Relaxed structures from a DFT study of Si on C's site near the interface of SiO2 on 4H-SiC(11-20)

They can include metastable forms and reference structures, such as a clean host or a free molecule. Learned potentials proposed many of the starting structures, and made any amorphous part.

A periodic cell (C79H4O57Si107, charge -2), relaxed in r2SCAN:
247
Lattice="10.6618 0 0 0 10.0772 0 0.455 0.5969 26.1351" pbc="T T T"
C 8.161 2.107 0.481
Si 1.12 7.898 0.482
C 6.538 9.51 0.543
Si 2.834 0.166 0.641
Si 8.223 0.18 0.609
C 2.884 2.115 0.581
Si 1.068 2.658 0.745
C 0.972 4.532 0.749
Si 4.632 5.212 0.714
C 4.66 7.087 0.667
C 10.014 7.207 0.719
Si 6.418 7.627 0.674
Si 6.393 2.72 0.763
C 6.389 4.587 0.823
Si 9.971 5.362 0.803
C 1.223 9.649 0.938
Si 0.077 0.281 2.042
Si 5.586 0.145 2.13
Si 9.06 2.754 2.116
C 0.143 2.14 2.228
Si 3.771 2.704 2.164
C 3.743 4.574 2.227
Si 1.958 5.201 2.228
C 1.991 7.034 2.236
C 7.31 7.121 2.244
Si 3.72 7.726 2.215
Si 9.095 7.78 2.214
C 3.865 9.63 2.154
C 8.999 9.674 2.182
C 5.54 2.041 2.257
C 9.051 4.621 2.278
Si 7.289 5.239 2.316
Si 3.099 0.246 3.719
C 2.896 2.125 3.738
C 8.193 2.104 3.734
Si 8.199 0.209 3.756
Si 1.06 2.669 3.787
Si 6.409 2.692 3.785
C 1.063 4.569 3.817
C 6.386 4.585 3.827
Si 4.611 5.223 3.775
Si 9.929 5.19 3.811
C 4.637 7.12 3.775
C 9.911 7.066 3.792
Si 1.088 7.475 3.762
Si 6.411 7.75 3.768
Si 1.061 9.622 3.802
C 6.435 9.632 3.753
Si 5.552 0.175 5.319
C 5.524 2.071 5.337
Si 3.748 2.709 5.297
Si 9.049 2.72 5.314
C 3.742 4.585 5.337
Si 7.273 5.23 5.344
C 7.282 7.122 5.334
Si 3.736 7.736 5.305
Si 9.065 7.745 5.319
C 3.798 9.629 5.348
C 0.155 2.127 5.388
C 9.042 4.593 5.362
Si 1.962 5.186 5.354
C 1.975 7.058 5.385
C 9.004 9.639 5.365
Si 10.742 0.251 5.562
C 2.835 2.083 6.849
Si 2.841 0.187 6.855
Si 8.145 0.184 6.885
C 8.161 2.079 6.874
Si 1.054 2.719 6.897
Si 6.388 2.704 6.871
C 1.06 4.592 6.909
C 6.387 4.593 6.892
Si 4.614 5.227 6.866
Si 9.945 5.226 6.874
C 4.618 7.118 6.867
C 9.948 7.123 6.879
Si 1.066 7.742 6.876
Si 6.392 7.743 6.86
C 6.391 9.628 6.894
C 1.068 9.632 7.001
C 5.49 2.08 8.421
Si 3.712 2.701 8.388
Si 9.047 2.705 8.408
C 3.721 4.59 8.415
C 9.054 4.595 8.421
Si 1.948 5.231 8.425
Si 7.279 5.225 8.412
C 1.949 7.122 8.434
C 7.283 7.118 8.409
Si 3.724 7.744 8.389
Si 9.059 7.747 8.406
C 3.715 9.632 8.418
C 9.05 9.635 8.433
Si 5.487 10.26 8.406
C 0.16 2.081 8.453
Si 0.169 10.262 8.48
C 2.815 2.075 9.932
Si 4.611 5.22 9.941
Si 9.944 5.226 9.945
C 4.617 7.114 9.927
Si 6.393 7.744 9.93
Si 2.816 10.258 9.947
C 8.147 2.082 9.959
Si 1.041 2.709 9.98
Si 6.371 2.703 9.957
C 1.058 4.595 9.977
C 6.387 4.592 9.961
C 9.95 7.121 9.955
Si 1.06 7.748 9.96
C 1.041 9.637 10.019
C 6.373 9.633 9.957
Si 8.15 10.262 9.951
Si 3.727 7.73 11.446
C 5.468 2.083 11.511
Si 3.691 2.695 11.455
Si 9.025 2.708 11.49
C 3.719 4.578 11.486
C 9.057 4.596 11.487
Si 1.952 5.227 11.503
Si 7.28 5.223 11.484
C 1.952 7.119 11.496
C 7.303 7.12 11.467
Si 9.073 7.753 11.483
C 3.702 9.62 11.493
C 9.028 9.639 11.501
Si 5.466 10.267 11.481
Si 10.804 10.274 11.528
C 10.794 2.098 11.552
C 2.753 2.051 12.941
C 4.667 7.052 12.922
C 8.103 2.064 13.031
C 6.397 4.586 13.046
Si 4.616 5.175 13.022
Si 9.967 5.247 12.998
C 9.971 7.129 13.037
Si 1.089 7.76 13.038
Si 6.402 7.755 12.966
C 6.324 9.646 13.019
Si 2.781 10.249 13.018
Si 8.103 10.243 13.023
Si 1.036 2.742 13.093
Si 6.349 2.705 13.063
C 1.098 4.638 13.082
C 1.017 9.636 13.065
Si 3.862 7.697 14.408
Si 3.582 2.612 14.46
Si 8.991 2.747 14.476
C 9.049 4.627 14.513
Si 7.296 5.314 14.523
C 7.275 7.173 14.513
C 3.732 9.539 14.51
C 9.002 9.573 14.51
C 5.369 2.058 14.592
C 10.737 2.054 14.622
C 3.737 4.515 14.607
Si 2.004 5.341 14.624
C 2.085 7.221 14.559
Si 9.034 7.717 14.556
Si 5.459 10.24 14.599
Si 10.713 10.235 14.554
H 8.51 9.945 15.416
H 2.888 2.103 15.659
O 4.757 7.272 15.743
O 3.071 9.488 15.84
O 5.478 2.712 15.911
O 6.436 5.024 15.887
O 0.973 5.071 15.856
Si 10.027 5.325 15.948
O 9.706 6.935 15.889
O 0.573 9.49 15.913
O 6.205 9.48 15.855
O 0.356 2.443 16.035
O 8.467 2.355 16.001
Si 4.986 4.304 16.011
Si 6.291 7.831 15.958
Si 1.79 8.421 15.983
Si 9.7 2.812 16.983
O 9.618 4.434 17.256
O 4.305 4.634 17.426
O 6.919 7.474 17.399
O 1.629 7.6 17.353
O 9.701 2.058 18.375
Si 7.058 8.117 18.883
Si 4.472 4.265 18.986
Si 1.644 7.768 18.956
O 8.495 8.87 18.979
O 5.75 9.058 19.081
O 3.926 2.787 19.247
O 6.046 4.284 19.321
O 3.215 8.019 19.253
O 0.521 8.872 19.347
O 3.621 10.415 19.631
O 1.303 6.43 19.802
Si 9.281 2.074 19.937
O 3.644 5.289 19.894
Si 4.33 9.01 19.858
O 7.004 7.005 20.027
Si 9.729 9.155 20.015
O 7.723 2.43 20.095
Si 3.236 1.743 20.246
O 1.647 2.007 20.238
O 9.622 0.612 20.48
Si 6.823 3.662 20.603
O 10.1 3.16 20.794
Si 2.37 5.705 20.8
Si 0.942 2.964 21.34
O 7.654 4.865 21.27
O 1.66 4.406 21.413
O 9.572 8.289 21.354
O 4.576 8.62 21.398
Si 6.933 6.295 21.476
O 5.755 3.208 21.689
O 3.667 1.796 21.794
O 5.402 6.193 21.987
O 2.871 6.68 21.995
Si 4.315 7.341 22.375
O 7.67 7.113 22.618
Si 4.96 2.21 22.661
Si 8.742 8.294 22.75
O 1.041 2.276 22.796
O 5.866 0.931 22.955
O 7.994 9.687 23.013
Si 7.183 0.71 23.875
O 8.054 2.079 23.893
O 4.496 7.861 23.877
O 4.559 2.934 24.02
O 10.073 3.767 23.989
O 9.676 7.903 23.961
Si 0.897 3.145 24.162
O 2.271 4.03 24.309
O 7.634 4.595 24.41
Si 8.682 3.33 24.731
O 1.074 9.026 24.939
Si 3.677 3.694 25.137
Si 10.222 8.734 25.237
O 6.523 10.429 25.322
Si 4.076 8.325 25.387
O 9.364 10.132 25.436
O 4.39 5.111 25.515
Si 7.825 5.784 25.529
O 7.502 7.395 25.482
O 3.928 9.956 25.501
O 0.797 2.468 25.614
H 6.057 2.879 25.744
O 9.424 5.564 25.715
O 2.708 7.574 25.775
H 1.941 5.584 26.035

A periodic cell (C79H4O57Si107, charge -1, net moment 1 μB), relaxed in r2SCAN:
247
Lattice="10.6618 0 0 0 10.0772 0 0.455 0.5969 26.1351" pbc="T T T"
C 8.149 2.11 0.492
Si 1.133 7.84 0.549
C 6.517 9.509 0.545
Si 2.879 0.178 0.648
Si 8.193 0.193 0.622
C 2.884 2.106 0.582
Si 1.065 2.65 0.738
C 0.96 4.521 0.739
Si 4.623 5.21 0.704
C 4.646 7.089 0.656
C 10.018 7.203 0.725
Si 6.41 7.625 0.663
Si 6.381 2.726 0.761
C 6.381 4.593 0.813
Si 9.956 5.354 0.795
C 1.245 9.617 1.02
Si 5.581 0.15 2.134
Si 10.69 0.306 2.051
Si 9.041 2.762 2.12
C 0.132 2.146 2.23
Si 3.768 2.706 2.169
C 3.736 4.574 2.222
Si 1.951 5.186 2.219
C 1.986 7.029 2.222
C 7.3 7.122 2.237
Si 3.726 7.716 2.214
Si 9.084 7.771 2.217
C 3.852 9.629 2.162
C 8.982 9.671 2.19
C 5.531 2.043 2.256
C 9.041 4.624 2.272
Si 7.277 5.24 2.31
Si 3.104 0.258 3.731
C 2.889 2.13 3.739
C 8.182 2.105 3.732
C 6.42 9.631 3.749
Si 8.177 0.212 3.764
Si 1.056 2.682 3.792
Si 6.399 2.696 3.787
C 1.058 4.575 3.809
C 6.379 4.588 3.822
Si 4.605 5.22 3.775
Si 9.918 5.189 3.809
C 4.63 7.117 3.771
C 9.904 7.066 3.789
Si 1.079 7.46 3.762
Si 6.405 7.747 3.767
Si 1.078 9.608 3.774
Si 5.545 0.178 5.324
C 5.517 2.072 5.334
Si 3.743 2.714 5.303
Si 9.038 2.724 5.315
C 3.736 4.588 5.333
Si 7.265 5.23 5.344
C 7.275 7.123 5.328
Si 3.733 7.735 5.306
Si 9.056 7.744 5.321
C 3.792 9.63 5.346
C 0.147 2.132 5.378
C 9.035 4.595 5.356
Si 1.957 5.185 5.356
C 1.97 7.058 5.375
C 8.997 9.641 5.357
Si 10.731 0.26 5.534
C 2.829 2.085 6.845
Si 2.837 0.19 6.855
Si 8.138 0.185 6.886
C 8.155 2.08 6.868
Si 1.049 2.72 6.897
Si 6.382 2.706 6.874
C 1.053 4.593 6.903
C 6.383 4.595 6.887
Si 4.609 5.228 6.868
Si 9.939 5.226 6.874
C 4.614 7.12 6.862
C 9.942 7.124 6.872
Si 1.06 7.739 6.874
Si 6.388 7.743 6.861
C 6.386 9.628 6.888
C 1.059 9.633 6.966
C 0.156 2.081 8.443
C 5.485 2.081 8.417
Si 3.707 2.703 8.39
Si 9.042 2.707 8.408
C 3.717 4.592 8.41
C 9.05 4.596 8.416
Si 1.944 5.23 8.424
Si 7.274 5.226 8.413
C 1.945 7.123 8.424
C 7.279 7.119 8.404
Si 3.72 7.744 8.389
Si 9.054 7.747 8.406
C 3.71 9.633 8.41
C 9.046 9.636 8.424
Si 5.482 10.262 8.407
Si 0.164 10.263 8.467
C 2.811 2.076 9.927
Si 4.607 5.221 9.942
Si 9.94 5.227 9.944
C 4.614 7.115 9.922
C 9.946 7.121 9.948
Si 6.389 7.745 9.931
Si 2.814 10.259 9.946
Si 8.146 10.264 9.949
C 8.143 2.083 9.953
Si 1.038 2.709 9.978
Si 6.367 2.705 9.958
C 1.054 4.596 9.97
C 6.384 4.593 9.957
Si 1.057 7.747 9.957
C 1.038 9.637 10.001
C 6.369 9.635 9.951
Si 3.724 7.73 11.446
C 5.465 2.084 11.507
C 10.792 2.099 11.545
Si 3.689 2.697 11.455
Si 9.022 2.709 11.489
C 3.716 4.579 11.483
C 9.054 4.597 11.482
Si 1.949 5.227 11.501
Si 7.277 5.224 11.485
C 1.95 7.12 11.489
C 7.3 7.121 11.464
Si 9.07 7.753 11.482
C 3.699 9.62 11.487
C 9.026 9.639 11.492
Si 5.463 10.268 11.481
Si 10.802 10.276 11.52
C 2.752 2.052 12.938
C 4.665 7.053 12.919
C 8.101 2.065 13.026
C 6.395 4.588 13.043
Si 4.614 5.176 13.023
Si 9.965 5.248 12.997
C 9.969 7.13 13.032
Si 1.087 7.76 13.035
Si 6.4 7.756 12.968
C 6.322 9.647 13.016
Si 2.78 10.25 13.016
Si 8.1 10.244 13.019
Si 1.035 2.743 13.09
Si 6.348 2.706 13.063
C 1.096 4.639 13.076
C 1.014 9.636 13.054
Si 3.862 7.698 14.409
Si 3.581 2.612 14.46
Si 8.989 2.748 14.473
C 9.048 4.627 14.509
Si 7.295 5.315 14.522
C 7.274 7.174 14.514
C 3.731 9.539 14.506
C 9.001 9.574 14.503
Si 10.711 10.235 14.548
C 5.368 2.058 14.591
C 10.736 2.055 14.617
C 3.735 4.516 14.606
Si 2.003 5.342 14.622
C 2.084 7.222 14.554
Si 9.033 7.718 14.555
Si 5.458 10.24 14.601
H 8.509 9.948 15.409
H 2.883 2.101 15.655
O 4.758 7.272 15.743
O 3.07 9.489 15.835
O 5.475 2.713 15.908
O 6.436 5.024 15.885
O 0.972 5.072 15.853
Si 10.026 5.327 15.946
O 9.707 6.937 15.884
O 0.572 9.488 15.904
O 6.206 9.479 15.854
O 0.355 2.445 16.027
O 8.466 2.354 15.997
Si 4.985 4.305 16.011
Si 6.292 7.83 15.965
Si 1.79 8.42 15.982
Si 9.701 2.813 16.978
O 9.617 4.435 17.252
O 4.309 4.636 17.429
O 6.92 7.476 17.41
O 1.636 7.6 17.353
O 9.706 2.061 18.371
Si 7.079 8.127 18.89
Si 4.487 4.258 18.985
Si 1.665 7.764 18.956
O 8.52 8.875 18.973
O 5.769 9.067 19.091
O 3.967 2.768 19.236
O 3.241 8 19.246
O 6.06 4.296 19.325
O 0.548 8.874 19.354
O 3.607 10.401 19.632
O 1.322 6.429 19.81
Si 9.289 2.077 19.932
O 3.655 5.26 19.913
Si 4.341 9.008 19.851
Si 9.752 9.163 20.008
O 7.73 2.427 20.099
O 7.044 7.037 20.062
Si 3.247 1.742 20.23
O 1.663 2.032 20.225
O 9.64 0.618 20.48
Si 6.837 3.665 20.601
O 10.106 3.164 20.795
Si 2.383 5.697 20.808
Si 0.948 2.969 21.335
O 7.679 4.859 21.269
O 1.658 4.413 21.443
O 9.595 8.307 21.356
O 4.585 8.625 21.397
Si 6.987 6.299 21.497
O 5.774 3.215 21.699
O 3.674 1.802 21.783
O 5.457 6.219 22.02
O 2.902 6.666 22.003
Si 4.338 7.345 22.366
Si 4.967 2.209 22.647
O 7.773 7.06 22.656
O 1.038 2.257 22.788
Si 8.792 8.291 22.761
O 5.862 0.921 22.95
O 7.984 9.647 23.05
Si 7.169 0.691 23.874
O 8.048 2.054 23.908
O 4.492 7.876 23.876
O 4.561 2.917 24.02
O 10.08 3.734 24.032
O 9.787 7.971 23.957
Si 0.898 3.097 24.166
O 2.258 4 24.328
O 7.631 4.578 24.412
Si 8.671 3.309 24.735
Si 3.679 3.682 25.125
O 1.102 9.188 25.085
Si 10.248 8.783 25.27
O 6.497 10.428 25.329
Si 4.055 8.32 25.374
O 4.377 5.103 25.513
Si 7.818 5.784 25.513
O 7.505 7.402 25.472
O 3.891 9.957 25.503
O 9.357 10.152 25.465
O 0.825 2.396 25.622
H 6.05 2.877 25.743
O 9.418 5.58 25.7
O 2.68 7.564 25.751
H 1.926 5.564 26.019

A periodic cell (C79H4O57Si107, charge +1, net moment 1 μB), relaxed in r2SCAN:
247
Lattice="10.6618 0 0 0 10.0772 0 0.455 0.5969 26.1351" pbc="T T T"
C 8.122 2.13 0.497
C 6.48 9.511 0.523
Si 8.126 0.222 0.594
C 2.851 2.093 0.611
C 4.622 7.088 0.648
Si 6.392 7.629 0.641
Si 1.055 2.682 0.721
C 0.948 4.549 0.736
Si 4.608 5.204 0.689
C 10.012 7.225 0.741
Si 1.113 7.871 0.657
Si 2.852 0.19 0.773
Si 6.355 2.747 0.75
C 6.37 4.612 0.798
Si 9.939 5.379 0.777
C 1.232 9.62 1.458
Si 10.491 0.457 1.882
Si 5.602 0.159 2.132
Si 8.985 2.811 2.123
C 0.091 2.203 2.232
Si 3.755 2.699 2.172
C 3.729 4.571 2.224
Si 1.953 5.173 2.216
C 7.284 7.138 2.227
Si 3.767 7.706 2.225
Si 9.058 7.78 2.205
C 3.899 9.621 2.194
C 8.927 9.688 2.186
C 5.519 2.052 2.252
C 9.024 4.662 2.262
Si 7.253 5.26 2.299
C 2.006 7.038 2.251
Si 1.171 9.555 3.45
C 2.861 2.099 3.739
C 8.163 2.119 3.723
C 6.416 9.634 3.749
Si 3.189 0.235 3.76
Si 8.145 0.23 3.766
Si 1.046 2.695 3.79
Si 6.381 2.705 3.787
C 1.055 4.587 3.801
C 6.375 4.592 3.813
Si 4.606 5.214 3.779
Si 9.909 5.189 3.803
C 4.639 7.109 3.776
C 9.914 7.104 3.782
Si 1.091 7.343 3.801
Si 6.409 7.75 3.771
Si 5.559 0.178 5.332
C 0.151 2.102 5.331
C 5.509 2.071 5.326
Si 3.737 2.703 5.319
Si 9.03 2.719 5.303
C 3.733 4.579 5.326
C 9.04 4.596 5.342
Si 7.261 5.226 5.344
C 7.28 7.12 5.318
Si 3.756 7.722 5.317
Si 9.049 7.741 5.331
C 9.016 9.639 5.31
Si 10.736 0.235 5.382
Si 1.962 5.165 5.366
C 1.979 7.061 5.375
C 3.805 9.617 5.354
C 2.829 2.075 6.84
C 8.159 2.078 6.848
C 1.061 9.623 6.831
Si 2.846 0.184 6.851
Si 8.155 0.185 6.875
Si 1.052 2.698 6.887
Si 6.383 2.702 6.876
C 1.05 4.578 6.885
C 6.386 4.588 6.877
Si 4.615 5.217 6.876
Si 9.937 5.219 6.877
C 4.622 7.109 6.856
C 9.943 7.117 6.86
Si 1.056 7.728 6.875
Si 6.396 7.736 6.866
C 6.403 9.623 6.872
C 0.158 2.071 8.415
C 5.489 2.075 8.406
Si 3.712 2.697 8.397
Si 9.044 2.701 8.404
C 3.718 4.585 8.402
C 9.052 4.588 8.404
Si 1.945 5.218 8.424
Si 7.276 5.219 8.417
C 1.946 7.116 8.405
C 7.283 7.112 8.396
Si 3.724 7.736 8.392
Si 9.055 7.738 8.408
C 3.712 9.624 8.391
C 9.054 9.628 8.395
Si 0.163 10.258 8.411
Si 5.49 10.257 8.405
C 2.815 2.068 9.917
C 8.148 2.076 9.936
C 6.386 4.586 9.948
Si 4.611 5.215 9.947
Si 9.943 5.219 9.944
C 4.617 7.109 9.912
C 9.949 7.114 9.935
Si 1.058 7.739 9.949
Si 6.392 7.738 9.935
C 1.044 9.63 9.942
C 6.374 9.628 9.936
Si 2.821 10.253 9.938
Si 8.152 10.258 9.94
Si 1.042 2.7 9.971
Si 6.371 2.699 9.959
C 1.055 4.587 9.955
Si 3.727 7.724 11.447
C 5.47 2.077 11.498
C 10.798 2.091 11.525
Si 3.693 2.691 11.456
Si 9.027 2.703 11.484
C 3.719 4.573 11.475
C 9.057 4.59 11.471
Si 1.953 5.22 11.499
Si 7.28 5.218 11.487
C 1.952 7.114 11.473
C 7.302 7.115 11.458
Si 9.073 7.745 11.481
C 3.702 9.614 11.472
C 9.031 9.632 11.471
Si 5.467 10.263 11.479
Si 10.805 10.269 11.493
C 2.757 2.046 12.93
C 4.668 7.047 12.913
C 8.107 2.059 13.012
C 6.399 4.582 13.037
Si 4.617 5.17 13.025
Si 9.969 5.242 12.994
C 9.971 7.125 13.021
Si 6.403 7.75 12.973
Si 1.09 7.754 13.03
C 1.018 9.631 13.024
C 6.326 9.641 13.008
Si 2.784 10.244 13.011
Si 8.104 10.239 13.01
Si 1.04 2.737 13.085
Si 6.353 2.7 13.062
C 1.1 4.632 13.065
Si 3.868 7.691 14.41
Si 3.585 2.605 14.46
Si 8.994 2.743 14.467
C 9.053 4.622 14.5
Si 7.301 5.309 14.522
C 2.088 7.216 14.545
C 7.277 7.169 14.516
C 3.736 9.533 14.501
C 9.006 9.568 14.487
Si 10.715 10.23 14.533
C 10.739 2.048 14.608
C 5.374 2.052 14.589
C 3.739 4.509 14.602
Si 2.009 5.337 14.62
Si 9.036 7.713 14.552
Si 5.464 10.233 14.604
H 8.514 9.947 15.392
H 2.88 2.088 15.648
O 4.764 7.262 15.74
O 0.976 5.062 15.844
O 3.077 9.48 15.828
O 5.473 2.707 15.904
O 6.442 5.015 15.881
Si 10.032 5.322 15.942
O 9.716 6.933 15.874
O 0.579 9.478 15.882
O 6.212 9.47 15.853
O 8.465 2.347 15.984
O 0.353 2.437 16.017
Si 4.99 4.301 16.014
Si 6.297 7.821 15.98
Si 1.796 8.412 15.98
Si 9.697 2.809 16.97
O 9.616 4.43 17.242
O 4.321 4.641 17.433
O 6.914 7.47 17.434
O 1.646 7.597 17.353
O 9.691 2.066 18.369
Si 7.094 8.13 18.911
Si 4.501 4.26 18.987
Si 1.682 7.76 18.958
O 8.539 8.874 18.973
O 5.785 9.072 19.114
O 3.995 2.762 19.229
O 3.262 7.986 19.248
O 6.071 4.316 19.343
O 0.572 8.88 19.354
O 3.596 10.395 19.627
O 1.34 6.432 19.828
Si 4.347 9.011 19.85
Si 9.287 2.087 19.931
O 3.669 5.244 19.939
Si 9.775 9.178 19.996
O 7.729 2.433 20.13
O 7.079 7.078 20.127
Si 3.248 1.744 20.207
O 1.667 2.053 20.21
O 9.651 0.629 20.479
Si 6.841 3.68 20.616
O 10.107 3.172 20.8
Si 2.396 5.693 20.822
Si 0.951 2.976 21.325
O 7.685 4.863 21.302
O 9.629 8.337 21.361
O 4.575 8.646 21.408
O 1.664 4.415 21.478
Si 7.044 6.32 21.549
O 5.779 3.234 21.729
O 3.661 1.811 21.77
O 2.933 6.648 22.026
O 5.526 6.291 22.125
Si 4.345 7.373 22.379
Si 4.955 2.204 22.625
O 7.913 7.008 22.715
O 1.025 2.24 22.785
Si 8.862 8.3 22.771
O 5.84 0.901 22.927
O 7.971 9.602 23.101
Si 7.129 0.663 23.856
O 8.01 2.027 23.936
O 4.416 7.938 23.899
O 9.934 8.091 23.949
O 4.544 2.87 24.032
O 10.065 3.704 24.065
Si 0.876 3.049 24.167
O 2.226 3.96 24.378
O 7.615 4.572 24.413
Si 8.638 3.297 24.719
Si 3.67 3.646 25.119
Si 10.29 8.861 25.305
O 1.131 9.385 25.34
O 6.428 10.421 25.323
Si 3.987 8.332 25.395
O 4.348 5.076 25.524
Si 7.81 5.799 25.483
O 7.503 7.42 25.46
O 9.354 10.198 25.477
O 3.754 9.961 25.614
O 0.805 2.363 25.656
H 6.029 2.883 25.736
O 9.413 5.62 25.677
O 2.609 7.587 25.803
H 1.916 5.581 26.011

A periodic cell (C79H4O57Si107, charge +2), relaxed in r2SCAN:
247
Lattice="10.6618 0 0 0 10.0772 0 0.455 0.5969 26.1351" pbc="T T T"
C 8.094 2.122 0.483
C 6.395 9.514 0.533
Si 2.797 0.182 0.56
C 2.826 2.098 0.559
C 4.549 7.081 0.639
Si 6.335 7.616 0.627
C 1.053 9.53 0.581
Si 8.087 0.231 0.651
Si 1.022 2.684 0.698
Si 6.329 2.741 0.73
C 0.932 4.555 0.722
Si 4.572 5.196 0.682
Si 9.915 5.368 0.744
C 10.045 7.239 0.707
C 6.336 4.608 0.784
Si 1.166 7.676 0.851
Si 10.668 0.288 1.902
Si 5.489 0.17 2.127
Si 3.719 2.694 2.141
Si 9.001 2.764 2.091
C 3.692 9.616 2.147
C 5.478 2.046 2.238
C 0.102 2.129 2.189
C 3.699 4.557 2.215
C 9.013 4.635 2.232
Si 1.92 5.129 2.234
C 7.261 7.125 2.198
Si 3.724 7.697 2.228
Si 9.041 7.777 2.199
C 8.946 9.672 2.175
Si 7.239 5.24 2.279
C 1.997 6.98 2.312
Si 8.139 0.224 3.74
C 2.848 2.118 3.735
C 8.148 2.111 3.707
Si 1.008 9.594 3.674
C 6.364 9.631 3.714
Si 3.083 0.284 3.762
Si 1.009 2.675 3.77
Si 6.36 2.699 3.771
C 1.02 4.559 3.802
C 6.353 4.587 3.798
Si 4.581 5.206 3.768
Si 9.879 5.181 3.785
C 4.612 7.109 3.765
C 9.872 7.064 3.768
Si 1.047 7.44 3.823
Si 6.384 7.742 3.751
Si 5.521 0.182 5.312
C 5.487 2.07 5.318
Si 3.715 2.716 5.311
Si 9.002 2.724 5.298
C 3.711 4.583 5.322
C 9.011 4.591 5.335
Si 7.238 5.224 5.33
C 7.252 7.121 5.306
Si 3.716 7.717 5.311
Si 9.03 7.73 5.316
C 3.748 9.619 5.329
C 8.994 9.634 5.309
C 0.122 2.126 5.362
Si 1.932 5.167 5.36
C 1.951 7.043 5.384
Si 10.716 0.282 5.524
C 2.808 2.081 6.84
Si 2.822 0.192 6.866
Si 8.125 0.189 6.882
C 8.135 2.076 6.851
Si 1.032 2.72 6.897
Si 6.36 2.705 6.869
C 1.031 4.586 6.893
C 6.363 4.59 6.871
Si 4.591 5.222 6.867
Si 9.916 5.22 6.867
C 4.597 7.114 6.851
C 9.922 7.117 6.856
Si 1.038 7.724 6.883
Si 6.372 7.733 6.857
C 1.041 9.625 6.915
C 6.372 9.622 6.859
C 5.47 2.075 8.405
C 10.801 2.074 8.428
Si 3.694 2.702 8.393
Si 9.026 2.706 8.403
C 3.702 4.588 8.402
C 9.033 4.59 8.402
Si 1.928 5.225 8.425
Si 7.258 5.221 8.408
C 1.931 7.118 8.416
C 7.263 7.114 8.39
Si 3.708 7.737 8.393
Si 9.037 7.737 8.404
C 3.701 9.626 8.396
C 9.033 9.629 8.402
Si 5.473 10.26 8.406
Si 10.806 10.262 8.457
C 2.799 2.07 9.919
C 8.132 2.076 9.94
C 6.372 4.588 9.947
Si 4.597 5.218 9.942
Si 9.929 5.222 9.94
C 4.604 7.11 9.915
C 9.935 7.116 9.935
Si 6.379 7.737 9.932
C 6.361 9.628 9.937
Si 2.807 10.255 9.946
Si 8.135 10.259 9.947
Si 1.027 2.707 9.975
Si 6.357 2.702 9.952
C 1.042 4.59 9.96
Si 1.046 7.739 9.958
C 1.032 9.63 9.974
C 5.455 2.075 11.496
C 10.785 2.092 11.535
Si 3.68 2.695 11.45
Si 9.014 2.707 11.482
C 3.709 4.575 11.477
C 9.047 4.591 11.472
Si 1.942 5.223 11.5
Si 7.271 5.219 11.481
C 1.943 7.115 11.481
C 7.293 7.115 11.457
Si 3.717 7.723 11.45
Si 9.064 7.745 11.481
C 3.694 9.614 11.479
C 9.022 9.633 11.476
Si 5.457 10.26 11.481
Si 10.795 10.272 11.513
C 2.751 2.046 12.934
C 4.663 7.049 12.92
C 8.092 2.055 13.018
Si 6.341 2.702 13.042
C 6.389 4.578 13.037
Si 4.611 5.172 13.023
Si 9.963 5.244 12.995
C 9.966 7.127 13.024
Si 6.401 7.744 12.976
Si 1.086 7.755 13.036
C 1.013 9.632 13.04
C 6.321 9.637 13.009
Si 2.779 10.245 13.014
Si 8.1 10.236 13.017
Si 1.028 2.743 13.087
C 1.094 4.635 13.07
Si 3.875 7.684 14.426
Si 3.565 2.616 14.46
Si 8.985 2.746 14.467
C 9.052 4.622 14.5
Si 7.305 5.306 14.519
C 7.274 7.165 14.521
C 3.729 9.539 14.513
C 9 9.568 14.496
Si 10.712 10.229 14.546
C 5.369 2.041 14.611
C 10.733 2.048 14.611
C 3.737 4.51 14.605
Si 2.003 5.341 14.625
C 2.09 7.224 14.552
Si 9.035 7.71 14.558
Si 5.482 10.217 14.611
H 8.512 9.947 15.403
H 2.881 2.094 15.659
O 0.975 5.066 15.85
O 4.77 7.26 15.756
O 3.076 9.495 15.824
O 5.497 2.701 15.881
O 6.449 5 15.878
Si 10.028 5.321 15.949
O 9.717 6.932 15.876
O 0.578 9.483 15.896
O 6.217 9.46 15.864
O 8.455 2.347 15.979
O 0.343 2.443 16.01
Si 4.99 4.31 16.012
Si 6.31 7.811 16.002
Si 1.795 8.418 15.993
Si 9.685 2.805 16.971
O 9.609 4.425 17.244
O 4.339 4.619 17.434
O 6.949 7.458 17.444
O 1.67 7.597 17.358
O 9.677 2.04 18.352
Si 7.162 8.118 18.926
Si 4.542 4.261 18.996
Si 1.731 7.778 18.964
O 8.605 8.868 18.959
O 5.85 9.053 19.129
O 3.314 7.999 19.227
O 4.018 2.775 19.251
O 6.113 4.319 19.342
O 0.634 8.912 19.351
O 3.677 10.401 19.62
O 1.383 6.457 19.838
Si 9.298 2.085 19.922
O 3.722 5.276 19.917
Si 4.405 9.006 19.851
Si 9.832 9.192 19.99
O 7.744 2.422 20.143
Si 3.283 1.732 20.212
O 1.697 2.013 20.201
O 7.184 7.082 20.155
O 9.679 0.637 20.482
Si 6.87 3.681 20.626
O 10.142 3.19 20.738
Si 2.442 5.689 20.806
Si 0.975 2.97 21.284
O 7.74 4.844 21.315
O 1.713 4.397 21.425
O 9.703 8.353 21.358
O 4.614 8.629 21.408
Si 7.156 6.319 21.579
O 5.792 3.245 21.728
O 3.686 1.793 21.777
O 3.002 6.608 22.025
O 5.636 6.31 22.151
Si 4.408 7.344 22.366
Si 4.978 2.206 22.626
O 8.072 6.975 22.742
O 1.008 2.269 22.76
Si 8.963 8.316 22.779
O 5.876 0.911 22.934
O 7.992 9.566 23.105
Si 7.175 0.658 23.845
O 8.062 2.018 23.894
O 4.431 7.875 23.896
O 10.101 8.228 23.933
O 4.541 2.885 24.02
O 10.039 3.768 24.016
Si 0.855 3.12 24.116
O 2.219 4.013 24.317
O 7.58 4.557 24.406
Si 8.636 3.302 24.69
Si 3.642 3.674 25.077
Si 3.968 8.346 25.347
Si 10.313 8.965 25.333
O 6.475 10.463 25.327
O 7.447 7.422 25.439
O 1.021 9.902 25.351
O 4.315 5.101 25.504
Si 7.767 5.798 25.46
O 3.896 9.989 25.461
O 9.194 10.13 25.511
O 0.76 2.449 25.601
O 9.375 5.655 25.647
H 5.998 2.879 25.72
O 2.484 7.738 25.687
H 1.916 5.576 26.001
